Relaxed structures from a DFT study of atomic Si adsorbed on Al-terminated Al3Ta(110)

They can include metastable forms and reference structures, such as a clean host or a free molecule. Learned potentials proposed many of the starting structures, and made any amorphous part.

A slab (Al66SiTa18), relaxed in rev-vdW-DF2 with the first 48 atoms held:
85
Lattice="10.8783 0 0 -2.7196 12.8247 0 0 0 22.5" pbc="T T F"
Al 1.36 2.138 6
Al 4.079 2.138 6
Al 6.799 2.138 6
Al 9.518 2.138 6
Al -1.36 6.412 6
Al 1.36 6.412 6
Al 4.079 6.412 6
Al 6.799 6.412 6
Al -1.36 10.687 6
Al 1.36 10.687 6
Al 4.079 10.687 6
Al 6.799 10.687 6
Al 0 0 7.36
Ta 2.72 0 7.36
Al 5.439 0 7.36
Ta 8.159 0 7.36
Ta 0 4.275 7.36
Al 2.72 4.275 7.36
Ta 5.439 4.275 7.36
Al 8.159 4.275 7.36
Al 0 8.55 7.36
Ta 2.72 8.55 7.36
Al 5.439 8.55 7.36
Ta 8.159 8.55 7.36
Al 1.36 2.138 8.72
Al 4.079 2.138 8.72
Al 6.799 2.138 8.72
Al 9.518 2.138 8.72
Al -1.36 6.412 8.72
Al 1.36 6.412 8.72
Al 4.079 6.412 8.72
Al 6.799 6.412 8.72
Al -1.36 10.687 8.72
Al 1.36 10.687 8.72
Al 4.079 10.687 8.72
Al 6.799 10.687 8.72
Ta 0 0 10.079
Al 2.72 0 10.079
Ta 5.439 0 10.079
Al 8.159 0 10.079
Al 0 4.275 10.079
Ta 2.72 4.275 10.079
Al 5.439 4.275 10.079
Ta 8.159 4.275 10.079
Ta 0 8.55 10.079
Al 2.72 8.55 10.079
Ta 5.439 8.55 10.079
Al 8.159 8.55 10.079
Al 1.363 2.143 11.419
Al 4.077 2.144 11.419
Al 6.79 2.128 11.418
Al 9.526 2.128 11.418
Al -1.351 6.422 11.418
Al 1.362 6.406 11.419
Al 4.076 6.407 11.419
Al 6.791 6.422 11.418
Al -1.361 10.686 11.418
Al 1.36 10.687 11.415
Al 4.08 10.689 11.418
Al 6.799 10.687 11.421
Al 8.158 4.275 12.669
Ta 8.158 0.021 12.799
Ta -0.007 4.274 12.804
Ta 5.446 4.275 12.804
Ta 8.16 8.529 12.799
Ta 2.719 8.551 12.793
Ta 0 12.823 12.793
Al 2.719 4.275 13.036
Al 0.01 8.571 13.001
Al 5.43 8.578 13.005
Al -2.71 12.797 13.005
Al 2.71 12.804 13.001
Al 1.371 2.129 14.066
Al 4.067 2.131 14.066
Al 6.801 2.117 14.098
Al 9.518 2.117 14.095
Al -1.362 6.433 14.097
Al 1.372 6.419 14.066
Al 4.068 6.42 14.066
Al 6.8 6.433 14.095
Al -1.371 10.678 14.068
Al 1.36 10.687 14.062
Al 4.091 10.697 14.068
Al 6.799 10.687 14.078
Si 8.161 4.275 15.126

A slab (Al66SiTa18), relaxed in rev-vdW-DF2 with the first 48 atoms held:
85
Lattice="10.8783 0 0 -2.7196 12.8247 0 0 0 22.5" pbc="T T F"
Al 1.36 2.138 6
Al 4.079 2.138 6
Al 6.799 2.138 6
Al 9.518 2.138 6
Al -1.36 6.412 6
Al 1.36 6.412 6
Al 4.079 6.412 6
Al 6.799 6.412 6
Al -1.36 10.687 6
Al 1.36 10.687 6
Al 4.079 10.687 6
Al 6.799 10.687 6
Al 0 0 7.36
Ta 2.72 0 7.36
Al 5.439 0 7.36
Ta 8.159 0 7.36
Ta 0 4.275 7.36
Al 2.72 4.275 7.36
Ta 5.439 4.275 7.36
Al 8.159 4.275 7.36
Al 0 8.55 7.36
Ta 2.72 8.55 7.36
Al 5.439 8.55 7.36
Ta 8.159 8.55 7.36
Al 1.36 2.138 8.72
Al 4.079 2.138 8.72
Al 6.799 2.138 8.72
Al 9.518 2.138 8.72
Al -1.36 6.412 8.72
Al 1.36 6.412 8.72
Al 4.079 6.412 8.72
Al 6.799 6.412 8.72
Al -1.36 10.687 8.72
Al 1.36 10.687 8.72
Al 4.079 10.687 8.72
Al 6.799 10.687 8.72
Ta 0 0 10.079
Al 2.72 0 10.079
Ta 5.439 0 10.079
Al 8.159 0 10.079
Al 0 4.275 10.079
Ta 2.72 4.275 10.079
Al 5.439 4.275 10.079
Ta 8.159 4.275 10.079
Ta 0 8.55 10.079
Al 2.72 8.55 10.079
Ta 5.439 8.55 10.079
Al 8.159 8.55 10.079
Al 1.361 2.132 11.405
Al 9.515 2.131 11.406
Al 1.361 6.408 11.411
Al 4.078 6.413 11.4
Al 6.8 6.413 11.401
Al 9.518 6.409 11.411
Al -1.361 10.683 11.413
Al 1.358 10.687 11.41
Al 4.079 10.689 11.412
Al 6.798 10.687 11.413
Al 4.086 2.148 11.47
Al 6.792 2.149 11.468
Ta 0.001 4.265 12.787
Ta 5.439 4.291 12.802
Ta 8.162 8.55 12.788
Ta 2.713 8.555 12.79
Ta -0.012 12.817 12.772
Ta 5.445 12.821 12.772
Al 2.715 4.253 12.98
Al 8.162 4.254 12.976
Al -0.002 8.55 13.003
Al 5.438 8.551 13.014
Al 2.718 12.815 12.974
Al 8.155 12.813 12.997
Al 1.361 6.409 14.05
Al 4.064 6.422 14.026
Al 6.813 6.423 14.025
Al 1.336 2.118 14.056
Al 9.536 2.119 14.057
Al 9.515 6.407 14.05
Al -1.36 10.688 14.054
Al 1.351 10.685 14.056
Al 4.083 10.684 14.057
Al 6.793 10.688 14.056
Al 4.019 1.995 14.216
Al 6.847 2.007 14.211
Si 5.42 3.627 15.411

A slab (Al66SiTa18), relaxed in rev-vdW-DF2 with the first 48 atoms held:
85
Lattice="10.8783 0 0 -2.7196 12.8247 0 0 0 22.5" pbc="T T F"
Al 1.36 2.138 6
Al 4.079 2.138 6
Al 6.799 2.138 6
Al 9.518 2.138 6
Al -1.36 6.412 6
Al 1.36 6.412 6
Al 4.079 6.412 6
Al 6.799 6.412 6
Al -1.36 10.687 6
Al 1.36 10.687 6
Al 4.079 10.687 6
Al 6.799 10.687 6
Al 0 0 7.36
Ta 2.72 0 7.36
Al 5.439 0 7.36
Ta 8.159 0 7.36
Ta 0 4.275 7.36
Al 2.72 4.275 7.36
Ta 5.439 4.275 7.36
Al 8.159 4.275 7.36
Al 0 8.55 7.36
Ta 2.72 8.55 7.36
Al 5.439 8.55 7.36
Ta 8.159 8.55 7.36
Al 1.36 2.138 8.72
Al 4.079 2.138 8.72
Al 6.799 2.138 8.72
Al 9.518 2.138 8.72
Al -1.36 6.412 8.72
Al 1.36 6.412 8.72
Al 4.079 6.412 8.72
Al 6.799 6.412 8.72
Al -1.36 10.687 8.72
Al 1.36 10.687 8.72
Al 4.079 10.687 8.72
Al 6.799 10.687 8.72
Ta 0 0 10.079
Al 2.72 0 10.079
Ta 5.439 0 10.079
Al 8.159 0 10.079
Al 0 4.275 10.079
Ta 2.72 4.275 10.079
Al 5.439 4.275 10.079
Ta 8.159 4.275 10.079
Ta 0 8.55 10.079
Al 2.72 8.55 10.079
Ta 5.439 8.55 10.079
Al 8.159 8.55 10.079
Al 1.36 2.137 11.421
Al 4.079 2.136 11.418
Al 6.799 2.137 11.415
Al 9.519 2.139 11.418
Al 1.368 6.403 11.418
Al 4.082 6.418 11.419
Al 6.797 6.419 11.419
Al 9.509 6.403 11.417
Al -1.368 10.696 11.418
Al 1.369 10.696 11.418
Al 4.081 10.68 11.419
Al 6.796 10.681 11.419
Al -0.001 8.549 12.668
Ta 8.159 0.001 12.793
Ta -0.001 4.295 12.799
Ta 5.439 4.272 12.793
Ta 2.712 8.549 12.805
Ta 8.165 8.55 12.802
Ta 0.001 12.803 12.799
Al 5.449 0.02 13
Al 10.869 0.026 13.006
Al 2.729 4.247 13.006
Al 8.149 4.254 13.001
Al 5.44 8.549 13.036
Al 1.36 2.137 14.078
Al 4.068 2.128 14.068
Al 6.799 2.136 14.061
Al 9.53 2.146 14.068
Al -1.356 6.394 14.097
Al 1.36 6.391 14.095
Al 4.092 6.403 14.066
Al 6.788 6.407 14.067
Al -1.357 10.704 14.094
Al 1.36 10.708 14.098
Al 4.093 10.693 14.066
Al 6.789 10.693 14.067
Si 0.02 8.549 15.123
